Relaxed crystal structures

Li5Mn3N4 (P-42m), relaxed in r2SCAN:
{"group": "P-42m", "cell": {"a": 4.829, "c": 4.944}, "sites": [["Li", "1a", 0, 0, 0], ["Li", "1b", 0.5, 0.5, 0.5], ["Li", "1c", 0, 0, 0.5], ["Li", "2f", 0.5, 0, 0.5], ["Mn", "1d", 0.5, 0.5, 0], ["Mn", "2e", 0.5, 0, 0], ["N", "4n", 0.2565, 0.2565, 0.2321]]}

LiMn2N2 (Pc), relaxed in r2SCAN:
{"group": "Pc", "cell": {"a": 5.421, "b": 2.85, "c": 6.851, "beta": 104.9}, "sites": [["Li", "2a", 0, 0.2382, 0], ["Mn", "2a", 0.3038, 0.2783, 0.3492], ["Mn", "2a", 0.6688, 0.2698, 0.6744], ["N", "2a", 0.3965, 0.2289, 0.0762], ["N", "2a", 0.9128, 0.2334, 0.2735]]}

BaMnN2 (I-42d), relaxed in r2SCAN:
{"group": "I-42d", "cell": {"a": 5.829, "c": 7.348}, "sites": [["Mn", "4a", 0, 0, 0], ["Ba", "4b", 0, 0, 0.5], ["N", "8d", 0.1186, 0.25, 0.125]]}

Ca3Mn5N8 (P-4), relaxed in r2SCAN:
{"group": "P-4", "cell": {"a": 5.18, "c": 7.554}, "sites": [["Mn", "1a", 0, 0, 0], ["Mn", "1d", 0.5, 0.5, 0.5], ["Mn", "2g", 0, 0.5, 0.2729], ["Mn", "1b", 0, 0, 0.5], ["Ca", "1c", 0.5, 0.5, 0], ["Ca", "2g", 0, 0.5, 0.7108], ["N", "4h", 0.1736, 0.2766, 0.1467], ["N", "4h", 0.6959, 0.7968, 0.5815]]}

Mn5Ge3N8 (P-4), relaxed in r2SCAN:
{"group": "P-4", "cell": {"a": 4.583, "c": 8.812}, "sites": [["Mn", "1a", 0, 0, 0], ["Mn", "1d", 0.5, 0.5, 0.5], ["Mn", "2g", 0, 0.5, 0.2571], ["Mn", "1b", 0, 0, 0.5], ["Ge", "1c", 0.5, 0.5, 0], ["Ge", "2g", 0, 0.5, 0.7538], ["N", "4h", 0.2835, 0.2519, 0.1236], ["N", "4h", 0.7813, 0.7398, 0.6283]]}

Mn5Ge3N8 (P1), relaxed in r2SCAN:
{"group": "P1", "cell": {"a": 5.48, "b": 6.548, "c": 5.225, "alpha": 90.92, "beta": 89.92, "gamma": 89.05}, "sites": [["Mn", "1a", 0.073, 0.125, 0], ["Ge", "1a", 0.9145, 0.8692, 0.5082], ["Ge", "1a", 0.5747, 0.3799, -0.008], ["Ge", "1a", 0.4221, 0.6263, 0.5019], ["Mn", "1a", 0.0758, 0.628, 0.0017], ["Mn", "1a", 0.9232, 0.3665, 0.4891], ["Mn", "1a", 0.5718, 0.8891, 0.0039], ["Mn", "1a", 0.4042, 0.1316, 0.4896], ["N", "1a", 0.0548, 0.0933, 0.3618], ["N", "1a", 0.921, 0.8866, 0.8648], ["N", "1a", 0.5651, 0.3944, 0.3516], ["N", "1a", 0.4312, 0.6139, 0.8582], ["N", "1a", 0.0964, 0.6389, 0.3997], ["N", "1a", 0.9025, 0.3661, 0.886], ["N", "1a", 0.592, 0.8552, 0.3996], ["N", "1a", 0.409, 0.154, 0.8772]]}

Mn5Ge3N8 (P2221), relaxed in r2SCAN:
{"group": "P222_1", "cell": {"a": 4.624, "b": 17.371, "c": 4.615}, "sites": [["Mn", "2d", 0.5, 0.9394, 0.25], ["Mn", "2c", 0, 0.0611, 0.25], ["Mn", "2d", 0.5, 0.1832, 0.25], ["Ge", "2c", 0, 0.3114, 0.25], ["Ge", "2d", 0.5, 0.4371, 0.25], ["Mn", "2c", 0, 0.5626, 0.25], ["Mn", "2d", 0.5, 0.6876, 0.25], ["Ge", "2c", 0, 0.8128, 0.25], ["N", "2a", 0.2734, 0, 0], ["N", "2b", 0.2905, 0.5, 0], ["N", "4e", 0.7585, 0.1248, 0.9695], ["N", "4e", 0.7851, 0.2492, 0.4993], ["N", "4e", 0.249, 0.3745, 0.4601]]}
